Relaxed structures from a DFT study of the aqueous cleavage of the Ga-N bond of Ga(OH)2(H2O)-NHGa(OH)2(H2O) (a cluster model of GaN) by acid hydrolysis with H3O⁺; 3 further explicit waters, hydrolysis

They can include metastable forms and fragments. Learned potentials proposed many of the starting structures.

The reactants' complex (2 Ga, 18 H, 1 N and 10 O atoms, charge +1, singlet), relaxed in B3LYP-D4 in a continuum of water:
31
pbc="F F F"
O 0.637 1.778 1.162
Ga -1.029 0.955 1.312
O -0.989 -0.737 2.127
O -2.202 2.125 2.114
N -1.482 0.482 -0.551
Ga -0.44 -0.956 -1.386
O 1.24 -1.419 -0.547
O -0.927 -1.912 -2.87
O -1.416 -2.237 -0.025
O 0.649 0.349 -2.545
O 1.147 -2.336 1.903
O 0.926 2.694 -1.396
O 2.786 0.536 0.137
H 0.825 2.384 1.895
H -1.513 -0.777 2.94
H -3.05 1.701 2.313
H 1.195 -1.857 0.363
H -1.423 1.327 -1.128
H 1.89 -0.649 -0.412
H -1.53 -2.636 -2.648
H -1.044 -3.132 0.035
H -1.352 -1.836 0.891
H -2.468 0.201 -0.567
H 0.29 0.461 -3.44
H 0.765 1.276 -2.158
H 1.935 -2.031 2.378
H 0.417 -1.715 2.164
H 0.79 2.488 -0.435
H 0.219 3.314 -1.631
H 3.105 1.116 -0.571
H 2.049 1.04 0.576

The products' complex (2 Ga, 18 H, 1 N and 10 O atoms, charge +1, singlet), relaxed in B3LYP-D4 in a continuum of water:
31
pbc="F F F"
O 1.196 -2.014 -0.226
Ga 2.062 -1.299 -1.712
O 3.488 -2.255 -2.365
O 2.397 0.457 -1.189
N 0.763 -1.241 -3.213
Ga -1.221 0.756 -0.479
O -2.614 1.564 0.389
O -1.292 0.458 -2.281
O -0.949 -0.88 0.482
O 0.423 1.693 -0.202
O -2.998 1.276 3.03
O 0.89 1.845 2.365
O -0.79 -0.224 3.03
H 1.112 -2.979 -0.268
H 4.193 -2.355 -1.707
H 2.882 0.969 -1.853
H -2.883 2.401 -0.018
H 0.408 -2.173 -3.448
H -0.05 -0.643 -2.944
H -2.185 0.225 -2.579
H -0.887 -0.726 1.475
H -0.082 -1.38 0.197
H 1.177 -0.85 -4.065
H 1.242 1.22 -0.633
H 0.637 1.792 0.783
H -2.928 1.415 2.047
H -3.842 0.821 3.166
H 0.384 1.074 2.717
H 1.818 1.665 2.579
H -0.704 -0.874 3.744
H -1.649 0.262 3.178
